Relaxed point defects in BiV3O9 (C2221)

Each is one defect in a periodic cell, named by the atoms that it adds and removes. Nearby atoms may have rearranged, and its site needn't be the most stable one. Unless it was free, the lattice is the bulk crystal's, which may come from another functional.

One interstitial H atom (Bi6HO54V18, charge +1), loosely relaxed in r2SCAN:
79
Lattice="-4.4984 -5.8893 7.5213 -4.4984 5.8893 7.5213 -8.9968 0 -7.5213" pbc="T T T"
O -7.569 0.156 -5.17
Bi -10.292 -0.207 -3.879
V -6.743 0.651 -3.849
O -7.671 -0.098 -2.296
H -7.234 -0.959 -2.13
O -10.629 0.449 -1.259
O -8.867 2.421 -0.493
V -9.214 -3.362 -0.271
O -6.34 -1.429 -0.276
V -4.731 1.958 -0.199
O -10.755 4.461 -0.227
O -10.573 -4.393 -0.144
V -2.262 -0.452 -0.08
Bi -8.049 0.273 0.132
V -13.61 -2.252 0.223
O -12.393 -0.998 0.226
V -11.401 0.472 0.199
V -9.223 3.879 0.213
O -3.581 0.756 0.282
O -6.276 1.585 0.374
O -9.371 -1.932 0.518
O -12.477 1.847 0.558
O -1.462 -0.177 1.421
O -10.216 0.558 1.412
O -13.566 -2.845 1.914
O -4.627 -1.849 1.861
O -9.196 3.565 1.953
O -7.848 0.058 2.495
O -13.634 3.645 2.911
O -9.999 -4.134 2.973
O -5.488 0.65 3.316
O -11.775 -1.245 3.372
V -12.975 -2.364 3.495
V -4.317 -2.391 3.497
O -2.78 1.436 3.549
O -4.73 3.41 3.501
O -7.237 -4.52 3.583
O -11.834 1.663 3.624
O -14.625 1.108 3.717
V -8.956 3.89 3.653
V -6.853 -0.426 3.826
Bi -10.014 0.404 3.771
O -8.288 -1.985 3.864
V -15.551 -0.357 3.864
V -4.384 1.852 3.941
V -13.348 2.343 3.887
O -7.385 4.395 3.93
V -8.594 -3.628 3.959
O -2.838 -1.661 4.02
O -10.073 5.192 4.043
O -12.351 -3.786 4.216
O -5.72 -1.801 4.336
O -14.392 -1.639 4.293
O -9.284 2.44 4.443
O -7.521 0.203 5.203
O -9.248 -4.021 5.544
O -13.441 2.96 5.536
O -4.681 1.675 5.678
O -5.963 -5.657 6.144
O -10.321 -0.018 6.132
O -4.202 -3.534 6.781
O -7.942 4.16 6.921
O -6.108 -1.588 7.336
Bi -16.802 0.171 7.342
V -5.017 2.263 7.293
O -5.288 3.914 7.263
O -12.454 -0.845 7.433
V -11.116 0.352 7.57
O -9.64 1.97 7.582
Bi -7.849 -0.289 7.675
V -9.452 3.626 7.691
O -8.766 -2.396 7.765
O -12.246 1.742 7.803
O -6.315 1.43 7.944
O -10.218 -0.179 8.914
O -7.34 -0.612 9.933
O -8.754 1.844 11.04
Bi -10.065 -0.198 11.281
O -7.712 -0.24 12.627

One interstitial H atom (Bi6HO54V18, charge -1), loosely relaxed in r2SCAN:
79
Lattice="-4.4984 -5.8893 7.5213 -4.4984 5.8893 7.5213 -8.9968 0 -7.5213" pbc="T T T"
O -7.741 -0.408 -5.085
Bi -10.038 -0.051 -3.724
V -6.76 -0.094 -3.725
O -7.756 0.217 -2.382
O -10.389 0.334 -1.347
O -12.365 -1.336 -0.533
O -6.289 -1.528 -0.25
O -10.776 4.4 -0.279
O -9.262 -2.104 -0.156
V -11.322 -0.003 0.016
Bi -7.906 0.042 -0.035
V -2.334 -0.019 -0.046
O -6.231 1.505 0.035
V -9.271 -3.726 0.102
V -4.767 -2.096 0.217
O -9.171 2.176 0.214
V -9.277 3.822 0.232
O -10.806 -4.364 0.35
O -3.382 1.333 0.405
O -12.399 1.292 0.578
O -1.405 -0.3 1.337
O -10.374 -0.26 1.381
H -9.013 -3.463 1.859
O -13.543 -1.53 1.902
O -4.453 -1.526 1.858
O -9.043 4.423 1.874
O -7.608 -0.284 2.379
O -5.605 1.286 3.17
O -10.32 -4.636 3.322
O -7.191 -4.369 3.328
O -14.612 1.312 3.378
V -13.241 -2.105 3.541
V -4.228 -2.1 3.505
O -2.735 1.488 3.495
O -8.835 2.165 3.522
V -8.75 3.813 3.504
O -13.357 -3.747 3.596
V -8.726 -3.745 3.644
O -4.338 -3.746 3.562
V -6.673 -0.013 3.745
O -11.753 1.511 3.657
V -15.674 -0.018 3.83
Bi -10.096 0.039 3.783
O -8.756 -2.122 3.887
O -4.36 3.711 3.904
O -11.73 -1.522 4.021
V -4.233 2.065 3.988
O -7.243 4.402 3.977
O -2.747 -1.524 4.057
O -13.406 3.721 4.171
O -5.625 -1.339 4.299
V -13.25 2.073 4.261
O -14.621 -1.354 4.371
O -10.143 4.516 4.354
O -7.622 0.32 5.104
O -8.934 -4.362 5.399
O -4.522 1.514 5.638
O -13.458 1.536 5.876
O -10.267 0.242 6.139
O -5.82 -5.635 6.166
O -12.362 -1.362 6.94
O -7.902 4.557 6.899
V -9.218 -3.811 7.001
O -9.087 -2.157 7.076
O -6.249 -1.5 7.225
V -4.778 2.073 7.289
O -4.647 3.72 7.357
V -11.245 -0.087 7.488
Bi -7.959 -0.043 7.461
Bi -16.989 -0.018 7.558
O -4.667 -3.737 7.707
O -9.138 2.152 7.675
V -4.77 -2.093 7.772
O -6.274 1.505 7.8
O -12.18 1.24 7.992
O -10.241 -0.413 8.848
O -7.623 -0.277 9.977
Bi -10.026 -0.022 11.156
O -7.662 0.265 12.687

One O vacancy (Bi6O53V18), loosely relaxed in r2SCAN:
77
Lattice="-4.4984 -5.8893 7.5213 -4.4984 5.8893 7.5213 -8.9968 0 -7.5213" pbc="T T T"
O -7.847 0.081 -5.143
V -6.698 -0.192 -3.902
Bi -10.102 -0.194 -3.842
O -8.949 1.827 -3.236
O -7.626 -0.626 -2.555
O -10.413 0.025 -1.284
O -5.995 -1.595 -0.418
V -9.178 -3.716 -0.258
Bi -7.707 -0.277 -0.166
O -6.242 1.543 -0.179
V -9.468 3.756 -0.055
V -2.2 -0.374 -0.022
O -9.868 2.131 0.032
Bi -12.467 -5.437 0.178
O -12.413 -0.8 0.221
V -11.106 0.51 0.157
O -3.635 0.669 0.309
O -10.675 -4.15 0.408
O -8.622 -2.298 0.414
O -12.412 1.791 0.484
O -13.393 -3.377 0.673
V -13.414 -1.796 1.215
O -1.373 -0.023 1.435
O -10.154 -0.008 1.48
O -4.529 -2.365 1.887
O -7.217 -0.315 2.084
V -8.507 3.709 2.687
O -12.677 -1.729 2.873
O -8.668 2.05 2.914
O -13.699 3.433 3.009
O -5.648 1.791 3.068
O -10.097 4.447 3.125
O -7.496 -4.22 3.278
O -9.254 -2.016 3.456
V -6.568 0.307 3.49
O -14.462 0.659 3.459
O -2.845 1.469 3.513
V -4.342 -2.159 3.633
Bi -9.887 0.231 3.7
O -7.366 4.503 3.664
O -11.791 1.552 3.755
O -10.254 -4.614 3.877
V -13.402 2.042 3.86
V -4.187 2.399 3.882
V -8.858 -3.531 4.021
O -2.767 -1.734 4.011
O -15.112 -1.91 4.119
O -5.386 -0.81 4.144
V -13.481 -2.408 4.315
O -4.823 -3.546 4.397
O -7.754 0.357 4.691
O -16.509 0.274 5.173
O -4.595 2.032 5.546
O -13.835 2.431 5.536
O -8.543 -3.404 5.736
O -13.026 -1.811 5.893
O -5.941 -5.552 6.195
O -10.442 -0.719 6.291
O -7.679 4.081 6.995
O -9.194 1.812 7.196
V -4.897 2.355 7.266
V -9.126 -3.842 7.368
O -5.092 4.018 7.427
O -12.511 0.874 7.486
O -15.268 -1.097 7.614
V -11.339 -0.462 7.655
O -6.266 1.497 7.744
V -9.15 3.406 7.651
Bi -7.886 -0.136 7.931
O -8.849 -2.484 8.288
O -12.376 -1.804 8.478
O -6.02 -1.229 8.742
O -10.258 -0.049 8.904
O -7.961 0.418 10.021
O -8.559 -1.796 11.216
Bi -10.284 0.254 11.226
V -6.944 -0.301 11.276

One O vacancy (Bi6O53V18, charge -2), loosely relaxed in r2SCAN:
77
Lattice="-4.4984 -5.8893 7.5213 -4.4984 5.8893 7.5213 -8.9968 0 -7.5213" pbc="T T T"
O -7.611 -0.361 -5.195
V -6.708 -0.057 -3.806
Bi -10.082 0.008 -3.726
O -7.671 0.222 -2.441
O -10.518 0.233 -1.349
O -10.741 4.408 -0.414
V -9.283 -3.759 -0.23
O -6.226 -1.504 -0.214
O -9.137 -2.114 -0.103
O -9.112 2.165 -0.085
V -2.288 -0.059 0.045
O -12.237 -1.392 0.066
Bi -7.888 -0.006 0.07
V -11.275 0.086 0.138
V -9.242 3.802 0.085
O -10.79 -4.347 0.279
V -4.751 -2.124 0.344
O -6.245 1.53 0.319
V -13.722 -2.207 0.572
O -3.369 1.255 0.566
O -12.383 1.384 0.612
O -1.381 -0.356 1.435
O -10.103 0.004 1.386
O -8.979 4.307 1.759
O -4.522 -1.573 1.998
O -7.568 -0.375 2.421
O -10.128 -4.629 3.195
V -13.266 -2.214 3.197
O -5.589 1.31 3.22
O -14.608 1.368 3.151
O -7.249 -4.363 3.435
O -13.256 -3.853 3.422
O -11.811 -1.367 3.398
V -8.745 3.765 3.415
O -11.693 1.547 3.527
O -2.705 1.54 3.484
O -8.808 2.114 3.459
V -4.258 -2.087 3.669
O -14.753 -1.402 3.706
Bi -10.05 0.022 3.693
O -4.383 -3.725 3.829
V -6.649 -0.001 3.796
O -13.342 3.771 3.897
O -4.358 3.772 3.868
V -8.759 -3.832 3.994
O -8.936 -2.19 3.962
V -13.216 2.131 3.982
V -4.213 2.127 3.992
O -7.268 4.385 3.968
O -2.759 -1.48 4.168
O -10.15 4.496 4.232
O -5.641 -1.305 4.476
O -16.481 0.23 5.11
O -7.627 0.345 5.115
O -8.993 -4.42 5.64
O -13.548 1.6 5.632
O -4.443 1.594 5.65
O -5.827 -5.662 6.203
O -10.364 0.347 6.17
O -12.356 -1.301 6.805
O -7.84 4.492 7.051
V -9.231 -3.832 7.286
O -9.052 -2.19 7.318
V -4.779 2.137 7.297
O -4.661 3.779 7.372
Bi -16.909 0.012 7.481
V -11.344 -0.002 7.486
Bi -7.941 0.024 7.588
O -4.736 -3.843 7.843
O -6.302 1.554 7.754
O -9.186 2.114 7.831
O -6.179 -1.358 7.893
O -12.404 1.308 8.058
O -10.426 -0.379 8.862
O -7.89 -0.01 9.896
V -6.721 0.073 11.147
Bi -10.104 -0.007 11.206

One O vacancy (Bi6O53V18, charge -1, atomic moments summing to 0.9 μB), loosely relaxed in r2SCAN:
77
Lattice="-4.4984 -5.8893 7.5213 -4.4984 5.8893 7.5213 -8.9968 0 -7.5213" pbc="T T T"
O -7.624 -0.362 -5.175
V -6.719 -0.038 -3.793
Bi -10.089 -0.008 -3.738
O -7.688 0.232 -2.431
O -10.524 0.258 -1.346
O -10.734 4.374 -0.4
V -9.285 -3.765 -0.236
O -6.228 -1.524 -0.224
O -9.154 -2.12 -0.132
O -12.257 -1.385 0.035
V -2.281 -0.041 0.033
O -9.084 2.163 -0.042
Bi -7.889 -0.011 0.053
V -11.277 0.086 0.136
V -9.231 3.799 0.108
O -10.78 -4.362 0.292
V -4.744 -2.113 0.328
O -6.229 1.506 0.317
V -13.72 -2.218 0.554
O -3.341 1.285 0.557
O -12.377 1.381 0.628
O -1.374 -0.36 1.415
O -10.118 -0.02 1.381
O -8.984 4.318 1.777
O -4.52 -1.563 1.984
O -7.585 -0.356 2.428
O -14.615 1.371 3.134
O -10.16 -4.598 3.205
V -13.27 -2.22 3.214
O -5.604 1.323 3.227
O -7.27 -4.386 3.441
O -13.273 -3.861 3.421
O -11.796 -1.419 3.39
V -8.755 3.778 3.436
O -11.706 1.528 3.535
O -2.716 1.527 3.471
O -8.847 2.128 3.489
V -4.269 -2.09 3.652
O -14.735 -1.392 3.736
Bi -10.05 0.025 3.705
O -4.414 -3.727 3.795
V -6.658 0.011 3.795
O -13.343 3.76 3.921
O -4.345 3.767 3.893
V -8.769 -3.831 3.997
O -8.911 -2.188 3.974
V -13.225 2.118 3.989
V -4.211 2.122 3.998
O -7.269 4.37 3.981
O -2.766 -1.513 4.16
O -10.141 4.539 4.252
O -5.632 -1.282 4.46
O -16.473 0.257 5.108
O -7.638 0.345 5.114
O -8.997 -4.424 5.641
O -13.562 1.569 5.631
O -4.432 1.57 5.653
O -5.812 -5.654 6.193
O -10.356 0.347 6.171
O -12.367 -1.278 6.823
O -7.854 4.534 7.032
V -9.226 -3.831 7.284
O -9.079 -2.189 7.308
V -4.771 2.124 7.293
O -4.657 3.767 7.355
Bi -16.903 -0.004 7.496
V -11.338 0.012 7.489
Bi -7.943 0.026 7.581
O -6.289 1.532 7.748
O -9.15 2.126 7.807
O -4.721 -3.857 7.854
O -6.197 -1.414 7.9
O -12.389 1.324 8.055
O -10.412 -0.36 8.855
O -7.877 -0.029 9.902
V -6.72 0.078 11.149
Bi -10.105 -0.009 11.225

One O vacancy (Bi6O53V18, charge +2), loosely relaxed in r2SCAN:
77
Lattice="-4.4984 -5.8893 7.5213 -4.4984 5.8893 7.5213 -8.9968 0 -7.5213" pbc="T T T"
O -7.794 -0.233 -5.27
V -6.715 -0.225 -3.958
Bi -10.021 -0.304 -3.797
O -8.919 1.748 -3.489
O -7.62 -0.555 -2.611
O -10.197 -0.032 -1.331
O -6.109 -1.908 -0.297
V -9.327 3.729 -0.241
O -3.449 -1.082 -0.138
O -6.352 1.135 -0.032
O -9.668 2.129 -0.043
O -12.246 -0.884 0.095
Bi -7.895 -0.672 0.104
V -10.989 0.409 0.09
V -2.506 0.365 0.138
O -10.711 -4.416 0.299
O -12.166 1.758 0.368
O -13.349 -3.445 0.543
O -8.592 -2.726 0.677
O -3.645 1.65 0.674
V -13.327 -1.867 1.056
O -10.008 -0.028 1.415
O -1.383 0.153 1.362
O -4.614 -2.377 2.081
O -7.246 -0.46 2.267
O -12.684 -1.785 2.752
V -8.43 3.751 2.874
O -8.562 2.086 3.027
O -13.784 3.219 3.016
O -5.566 1.649 3.072
O -9.979 4.419 3.379
O -9.404 -1.924 3.523
O -2.773 1.177 3.531
O -10.364 -4.559 3.596
O -7.54 -4.052 3.598
V -6.536 0.242 3.615
O -14.612 0.53 3.652
O -11.878 1.337 3.705
V -4.018 2.284 3.687
V -4.31 -2.152 3.807
Bi -9.877 0.331 3.797
O -7.195 4.415 3.771
V -13.48 1.877 3.922
V -9.066 -3.461 4.044
O -2.735 -1.755 4.138
V -13.438 -2.492 4.178
O -15.055 -2.019 4.159
O -5.362 -0.826 4.362
O -4.732 -3.559 4.592
O -7.675 0.407 4.849
O -4.319 2.439 5.402
O -13.734 2.435 5.602
O -9.129 -3.394 5.801
O -12.819 -1.999 5.788
O -6.191 -5.251 6.209
O -10.241 -0.084 6.289
O -8.642 2.083 7.23
V -4.583 2.46 7.153
O -15.25 -1.308 7.289
O -12.67 0.447 7.323
V -13.676 1.88 7.274
V -9.647 -3.627 7.46
Bi -7.545 0.145 7.647
Bi -17.056 0.239 7.582
O -5.962 1.543 7.565
O -4.728 4.043 7.577
V -11.107 -0.44 7.672
V -9.108 3.55 7.841
O -10.19 -2.107 8.006
O -5.898 -1.231 8.544
O -12.687 -1.712 8.659
O -10.466 0.423 8.923
O -7.892 0.379 9.812
O -8.242 -2.065 10.542
V -7.097 -0.494 11.088
Bi -10.321 0.484 11.427
O -7.98 -0.121 12.439

One O vacancy (Bi6O53V18, charge +2), loosely relaxed in HSE06:
77
Lattice="-4.4984 -5.8893 7.5213 -4.4984 5.8893 7.5213 -8.9968 0 -7.5213" pbc="T T T"
O -7.826 -0.169 -5.266
V -6.738 -0.197 -3.968
Bi -10.069 -0.251 -3.795
O -8.982 1.749 -3.453
O -7.612 -0.552 -2.64
O -10.224 -0.038 -1.342
O -6.057 -1.895 -0.278
V -9.328 3.73 -0.244
O -10.739 4.578 -0.207
O -3.41 -1.104 -0.077
O -6.359 1.176 -0.086
O -9.669 2.152 -0.08
O -12.209 -0.901 0.126
Bi -7.863 -0.704 0.121
V -10.982 0.387 0.073
V -2.522 0.374 0.14
O -10.658 -4.428 0.312
O -12.147 1.732 0.312
O -13.311 -3.436 0.533
O -3.681 1.631 0.63
O -8.544 -2.743 0.666
V -13.302 -1.886 1.06
O -8.204 4.164 1.136
O -9.982 -0.009 1.385
O -1.415 0.206 1.356
O -4.6 -2.434 2.079
O -7.214 -0.436 2.234
O -12.698 -1.828 2.763
V -8.481 3.768 2.862
O -5.578 1.656 3.128
O -8.649 2.125 3.056
O -13.768 3.16 3.051
O -10.022 4.459 3.323
O -9.404 -1.949 3.478
O -10.379 -4.551 3.643
O -7.565 -4.045 3.617
V -6.512 0.219 3.599
O -2.814 1.177 3.586
Bi -9.881 0.345 3.745
O -14.631 0.53 3.693
O -11.886 1.314 3.72
V -4.037 2.298 3.727
V -4.309 -2.187 3.79
O -7.28 4.427 3.768
V -9.084 -3.446 4.047
V -13.473 1.853 3.955
O -15.059 -2.003 4.147
O -2.754 -1.781 4.112
V -13.471 -2.501 4.181
O -5.352 -0.862 4.322
O -4.744 -3.568 4.59
O -7.653 0.386 4.789
O -4.345 2.509 5.423
O -13.718 2.412 5.628
O -9.143 -3.329 5.786
O -12.856 -1.991 5.767
O -6.237 -5.261 6.204
O -10.219 -0.081 6.316
O -8.617 2.093 7.223
V -4.565 2.477 7.17
O -12.637 0.457 7.326
V -13.637 1.867 7.283
V -9.665 -3.609 7.427
Bi -7.494 0.146 7.65
Bi -16.995 0.238 7.611
O -5.934 1.567 7.585
V -11.072 -0.436 7.675
O -4.679 4.025 7.65
V -9.077 3.533 7.852
O -10.201 -2.12 8.007
O -5.851 -1.254 8.511
O -10.44 0.41 8.911
O -7.839 0.35 9.781
O -8.236 -2.101 10.556
V -7.093 -0.482 11.089
Bi -10.375 0.5 11.478
O -7.993 -0.117 12.396

One O vacancy (Bi6O53V18), loosely relaxed in HSE06:
77
Lattice="-4.4984 -5.8893 7.5213 -4.4984 5.8893 7.5213 -8.9968 0 -7.5213" pbc="T T T"
O -7.843 0.179 -5.107
Bi -10.184 -0.109 -3.883
V -6.7 -0.139 -3.896
O -9.014 1.872 -3.152
O -7.569 -0.575 -2.552
O -10.489 0.019 -1.258
O -5.96 -1.617 -0.419
V -9.158 -3.726 -0.272
Bi -7.632 -0.298 -0.161
O -6.2 1.51 -0.238
V -2.208 -0.364 -0.018
O -9.934 2.128 0.042
V -9.515 3.739 0.043
Bi -12.44 -5.44 0.214
V -11.1 0.516 0.173
O -12.408 -0.805 0.31
O -3.621 0.663 0.311
O -10.634 -4.164 0.386
O -8.599 -2.342 0.406
O -12.436 1.765 0.482
O -13.331 -3.361 0.735
V -13.386 -1.804 1.276
O -1.352 -0.026 1.422
O -10.127 -0.021 1.457
O -4.526 -2.415 1.874
O -7.191 -0.311 2.06
V -8.621 3.729 2.562
O -12.692 -1.743 2.947
O -8.774 2.098 2.858
O -13.674 3.401 3.008
O -5.659 1.763 3.08
O -10.17 4.481 3.103
O -7.483 -4.18 3.267
O -9.216 -2.023 3.467
V -6.553 0.275 3.471
O -14.481 0.693 3.487
O -2.859 1.468 3.512
O -7.447 4.586 3.496
V -4.329 -2.167 3.612
Bi -9.879 0.279 3.633
O -11.805 1.551 3.755
O -10.216 -4.602 3.894
V -13.393 2.058 3.876
V -4.217 2.369 3.9
V -8.829 -3.514 4.026
O -2.771 -1.692 3.96
O -5.409 -0.848 4.132
O -15.126 -1.865 4.165
O -4.748 -3.516 4.402
V -13.507 -2.383 4.391
O -7.756 0.396 4.618
O -16.519 0.281 5.166
O -13.816 2.466 5.545
O -4.614 1.996 5.553
O -8.493 -3.396 5.73
O -13.043 -1.803 5.928
O -5.965 -5.574 6.219
O -10.448 -0.72 6.327
O -7.656 4.077 7.018
O -9.159 1.824 7.172
V -9.104 -3.86 7.335
V -4.896 2.332 7.268
O -12.496 0.85 7.435
O -5.063 3.968 7.434
V -9.122 3.386 7.649
O -15.293 -1.092 7.663
V -11.339 -0.461 7.652
O -6.261 1.48 7.764
Bi -7.778 -0.141 7.954
O -8.869 -2.551 8.282
O -12.326 -1.823 8.407
O -5.994 -1.265 8.764
O -10.275 -0.026 8.887
O -7.951 0.346 10.024
Bi -10.365 0.185 11.136
O -8.612 -1.863 11.244
V -6.92 -0.274 11.305

Si in place of one V atom (Bi6O54SiV17, charge -1), loosely relaxed in r2SCAN:
78
Lattice="-4.4984 -5.8893 7.5213 -4.4984 5.8893 7.5213 -8.9968 0 -7.5213" pbc="T T T"
O -7.632 -0.307 -5.099
Bi -10.073 0.012 -3.764
V -6.69 0.012 -3.742
O -7.672 0.315 -2.409
O -10.365 0.328 -1.401
O -12.381 -1.273 -0.58
O -10.708 4.427 -0.378
O -6.241 -1.485 -0.305
V -9.191 -3.859 -0.191
O -9.046 -2.214 -0.099
Bi -7.968 -0.017 0.019
V -2.287 -0.032 0.029
V -11.323 0.054 -0.033
O -9.088 2.195 0.06
O -13.565 -3.709 0.218
V -4.746 -2.062 0.211
V -9.227 3.84 0.182
O -6.238 1.469 0.287
O -10.677 -4.432 0.371
O -3.359 1.279 0.592
O -12.384 1.36 0.57
O -10.321 -0.267 1.257
O -1.338 -0.326 1.398
O -13.451 -1.465 1.888
O -4.488 -1.466 1.856
O -9.15 4.296 1.878
O -7.609 -0.39 2.376
O -14.601 1.316 3.15
O -10.158 -4.533 3.238
O -5.674 1.27 3.213
O -7.273 -4.35 3.41
V -13.271 -2.069 3.524
V -4.231 -2.087 3.483
O -2.78 1.478 3.473
V -8.788 3.792 3.517
O -13.397 -3.715 3.553
O -11.734 1.514 3.613
V -6.701 -0.069 3.75
O -8.889 2.154 3.673
V -15.693 0.054 3.758
O -4.415 3.705 3.85
O -7.262 4.399 3.897
V -8.743 -3.807 4.029
O -2.735 -1.532 4.023
Bi -10.092 -0.006 4.049
V -13.258 2.096 4.027
V -4.279 2.068 3.979
O -13.361 3.74 3.955
O -8.868 -2.162 4.051
O -11.802 -1.508 4.134
O -5.623 -1.358 4.327
O -14.694 -1.316 4.281
O -10.12 4.608 4.367
O -7.705 0.228 5.082
O -13.607 1.526 5.647
O -4.512 1.548 5.637
O -8.948 -4.443 5.657
O -10.293 0.223 6.235
O -5.805 -5.568 6.258
O -7.85 4.561 6.919
O -12.27 -1.246 7.095
V -9.234 -3.852 7.297
O -9.087 -2.209 7.348
O -6.257 -1.526 7.285
V -4.785 2.119 7.289
O -4.649 3.768 7.334
Bi -16.908 0.028 7.504
Si -11.264 -0.017 7.524
Bi -8.078 -0.01 7.52
O -9.114 2.182 7.693
V -4.745 -2.063 7.769
O -6.278 1.539 7.78
O -12.248 1.229 7.963
O -10.295 -0.265 8.812
O -7.721 -0.248 9.964
Bi -10.091 -0.01 10.998
O -8.844 2.159 10.995
O -7.584 0.398 12.66

Si in place of one V atom (Bi6O54SiV17, charge +1), loosely relaxed in r2SCAN:
78
Lattice="-4.4984 -5.8893 7.5213 -4.4984 5.8893 7.5213 -8.9968 0 -7.5213" pbc="T T T"
O -7.465 -0.442 -5.073
Bi -10.089 -0.073 -3.848
V -6.608 0.075 -3.692
O -7.679 0.165 -2.385
O -10.394 -0.069 -1.558
O -8.722 -3.012 -1.033
O -12.561 -1.688 -0.795
V -11.464 -0.37 -0.29
O -10.71 4.095 -0.295
Bi -7.985 -0.157 -0.094
O -6.258 -1.646 -0.045
O -8.953 2.009 -0.006
O -3.571 -0.773 0.123
V -2.25 0.493 0.068
O -6.233 1.128 0.091
V -9.123 3.65 0.109
O -12.44 1.053 0.153
O -13.3 3.748 0.392
V -8.66 -3.995 0.451
O -3.47 1.766 0.574
O -10.512 -0.699 1.021
O -1.211 -0.045 1.267
O -13.729 -1.665 1.665
O -8.782 4.155 1.74
O -8.826 -3 1.815
O -7.822 0.02 2.283
O -5.532 1.356 2.981
V -13.33 -2.191 3.31
O -10.32 -4.327 3.436
O -13.341 -3.839 3.401
V -4.299 -2.37 3.399
V -6.668 0.133 3.501
O -2.724 1.528 3.536
V -8.644 3.788 3.489
O -2.893 -1.48 3.627
O -7.284 -4.214 3.687
V -8.75 -3.404 3.708
O -11.821 -1.56 3.736
O -5.72 -1.334 3.664
Bi -10.259 0.04 3.683
O -9.029 2.201 3.67
V -4.203 2.295 3.737
O -13.587 3.656 3.845
O -7.093 4.204 3.984
O -8.711 -1.784 4.106
O -14.667 -1.5 4.243
V -15.756 -0.091 4.165
O -12.013 1.45 4.22
O -9.863 4.814 4.299
O -4.421 -3.71 4.376
O -14.784 1.286 4.714
V -13.348 2.31 4.764
O -7.299 0.563 5.018
O -4.582 2.389 5.481
O -9.094 -3.916 5.6
O -10.12 -0.071 5.881
O -6.176 -5.78 6.046
O -12.379 -1.393 6.639
O -8.732 2.578 6.554
O -6.409 -1.232 7.003
Si -10.885 -0.907 7.013
Bi -7.884 0.542 7.084
V -9.44 -3.764 7.217
V -4.637 2.263 7.211
O -5.433 -3.762 7.45
V -5.105 -2.131 7.53
O -9.92 -2.091 7.558
Bi -16.678 -0.268 7.744
O -6.171 1.758 7.683
V -9.159 3.756 7.677
O -14.363 0.769 7.951
O -11.46 1.289 8.063
O -10.922 0.002 8.441
O -8.943 2.936 9.246
O -7.395 0.236 10.217
O -8.728 -2.065 10.665
Bi -10.026 0.077 11.496
O -8.061 -0.329 12.798

Si in place of one V atom (Bi6O54SiV17, atomic moments summing to 0.9 μB), loosely relaxed in r2SCAN:
78
Lattice="-4.4984 -5.8893 7.5213 -4.4984 5.8893 7.5213 -8.9968 0 -7.5213" pbc="T T T"
O -7.355 -0.422 -5.178
Bi -10.261 0.01 -3.784
V -6.61 -0.354 -3.691
O -7.732 -0.09 -2.423
O -10.402 0.33 -1.23
O -8.691 2.44 -0.811
O -12.393 -1.497 -0.669
O -9.201 -1.999 -0.299
O -6.284 -1.462 -0.258
O -3.437 -1.331 -0.296
Bi -7.944 0.133 -0.251
V -9.196 -3.653 -0.221
O -10.501 4.45 -0.192
O -6.09 1.447 -0.128
V -11.433 -0.163 0
V -2.262 -0.033 0.028
O -3.258 1.412 0.153
V -9.014 3.739 0.164
O -10.672 -4.313 0.29
O -12.594 1.078 0.433
O -10.565 -0.379 1.439
O -1.371 -0.209 1.463
O -8.986 3.097 1.83
O -4.775 -2.498 1.853
O -13.41 -1.697 1.854
O -7.924 0.126 2.542
O -9.155 -2.34 2.908
O -5.611 1.577 3.004
O -14.389 1.023 3.244
O -7.406 4.829 3.419
O -13.341 -3.94 3.475
V -13.288 -2.292 3.496
O -11.557 1.463 3.485
V -8.514 3.592 3.456
V -4.512 -2.064 3.563
Bi -10.154 -0.34 3.626
O -10.007 -4.9 3.739
O -7.26 -4.204 3.674
O -2.815 1.561 3.66
O -13.33 3.587 3.721
O -2.962 -1.427 3.786
V -15.603 -0.112 3.821
V -6.943 0.478 3.839
V -8.792 -3.612 3.923
O -5.733 -0.889 3.96
V -13.084 1.988 3.986
V -4.364 2.217 4.009
O -4.411 3.876 4.031
O -11.838 -1.676 4.143
O -14.747 -1.617 4.242
O -7.837 2.271 4.215
O -10.042 4.165 4.213
O -4.687 -3.487 4.398
O -7.857 -0.008 5.201
O -16.403 0.353 5.216
O -8.975 -2.981 5.564
O -4.962 1.632 5.588
O -13.33 1.606 5.701
O -10.52 0.366 6.412
O -9.243 2.077 6.954
V -9.187 -3.517 7.246
O -6.282 -1.566 7.32
V -4.931 2.07 7.3
Bi -16.76 -0.02 7.539
O -4.548 3.659 7.504
Bi -8.058 0.007 7.614
V -9.368 3.613 7.649
O -4.727 -3.871 7.66
V -4.789 -2.222 7.717
O -12.211 -0.957 7.672
Si -11.295 0.373 7.887
O -6.441 1.638 7.922
O -9.209 -2.123 8.133
O -12.277 1.637 8.196
O -10.149 0.317 9.009
O -7.703 -0.136 10.057
Bi -9.985 0.198 11.236
O -10.261 -0.015 13.741
